Relaxed surfaces of Ca5MgO6 (C2/m)

Miller indices refer to the conventional cell with roughly a = 5.7 Å, b = 10.0 Å, c = 5.7 Å, beta = 109.4°. A slab's termination, or an adsorbate's site, needn't be the most stable one. Unless it was free, the lattice is the bulk crystal's, which may come from another functional.

A (131) slab (25 Ca, 5 Mg and 30 O atoms), relaxed in r2SCAN+rVV10:
60
Lattice="7.4248 0 0 -2.9578 8.9107 0 0 0 24.5838" pbc="T T F"
Ca 2.247 0.699 7.587
Ca 6.68 2.213 7.603
O 1.472 2.975 7.585
Ca 3.749 3.734 7.583
O -1.497 4.564 7.627
Ca 0.718 5.217 7.557
O 3.089 5.977 7.645
O -0.087 7.371 7.63
Ca 2.288 8.153 7.595
O -2.908 8.795 7.64
O 4.481 1.472 7.729
Mg -2.205 6.679 7.818
Ca 0.003 0.001 9.946
O 2.32 0.766 9.936
Mg 4.464 1.476 9.902
O 6.621 2.183 9.908
Ca 1.519 2.969 9.931
O 3.766 3.617 9.918
Ca 2.978 5.927 9.948
O -2.219 6.684 9.911
O 2.232 8.252 9.922
Ca -1.452 4.439 9.953
O 0.774 5.19 9.996
Ca 0.04 7.422 9.955
O 4.461 1.48 12.197
Ca 2.248 0.735 12.292
Ca -0.724 2.218 12.289
O 1.474 3.062 12.279
Ca 3.724 3.699 12.265
O -1.37 4.486 12.303
Mg 0.769 5.19 12.292
O 2.908 5.894 12.281
Ca -2.186 6.681 12.319
O 0.063 7.318 12.305
Ca 2.261 8.162 12.294
O -2.923 8.9 12.387
O 2.175 0.703 14.648
Ca 4.492 1.468 14.638
Ca 1.498 2.958 14.629
Ca -1.44 4.453 14.636
O 0.763 5.19 14.588
Ca 2.99 5.941 14.631
O -0.694 2.128 14.662
O 3.757 3.696 14.673
O -2.228 6.763 14.666
Ca 0.018 7.411 14.653
O 2.341 8.197 14.676
Mg -2.926 8.904 14.682
Mg 3.742 3.701 16.766
O 4.445 1.585 16.944
O 5.873 4.403 16.939
O -2.944 8.908 16.855
Ca 2.249 0.771 16.997
Ca 6.674 2.227 16.989
O 1.625 3.009 16.954
Ca 0.819 5.163 17.027
O 3.034 5.816 16.956
Ca 5.213 6.646 17.001
O 0.066 7.405 16.999
Ca 2.282 8.167 16.98

A (10-1) slab (25 Ca, 5 Mg and 30 O atoms), relaxed in r2SCAN+rVV10:
60
Lattice="6.6393 0 0 0 9.9722 0 0 0 24.6143" pbc="T T F"
O 3.333 0 7.595
Ca 1.646 1.696 7.606
Ca 4.991 1.662 7.621
O 0.062 3.409 7.641
Ca 4.971 4.986 7.562
O 0.062 6.563 7.641
Ca 1.646 8.276 7.606
Ca 4.991 8.31 7.621
O 3.249 3.4 7.66
O 3.249 6.572 7.66
O 6.625 0 7.759
Mg 1.644 4.986 7.827
Mg 0.002 0 9.928
Ca 3.306 0 9.944
O 5.021 1.6 9.926
O 1.657 4.986 9.906
O 5.021 8.372 9.926
O 1.598 1.6 9.951
Ca 3.324 3.335 9.965
Ca 6.62 3.321 9.97
Ca 3.324 6.637 9.965
Ca 6.62 6.652 9.97
O 1.598 8.372 9.951
O 4.966 4.986 10.052
O 6.634 0 12.196
Ca 1.648 1.644 12.307
Ca 4.968 1.655 12.307
O 3.366 3.386 12.296
O 6.57 3.386 12.319
Ca 1.648 4.986 12.307
Mg 4.968 4.986 12.307
O 3.366 6.586 12.296
O 6.57 6.586 12.319
Ca 1.648 8.329 12.307
Ca 4.968 8.317 12.307
O 3.302 0 12.419
Ca 3.316 3.321 14.644
Ca 6.612 3.335 14.649
O 4.97 4.986 14.563
Ca 6.612 6.637 14.649
Ca 3.316 6.652 14.644
Mg 3.295 0 14.687
Ca 6.63 0 14.67
O 1.699 1.6 14.663
O 4.915 1.6 14.689
O 1.64 4.986 14.708
O 1.699 8.372 14.663
O 4.915 8.372 14.689
Mg 1.652 4.986 16.787
O 3.311 0 16.855
O 6.603 0 17.019
Ca 1.651 1.696 17.008
Ca 4.945 1.662 16.993
O 0.048 3.4 16.955
O 3.235 3.409 16.974
O 0.048 6.572 16.955
O 3.235 6.563 16.974
Ca 1.651 8.276 17.008
Ca 4.945 8.31 16.993
Ca 4.965 4.986 17.052
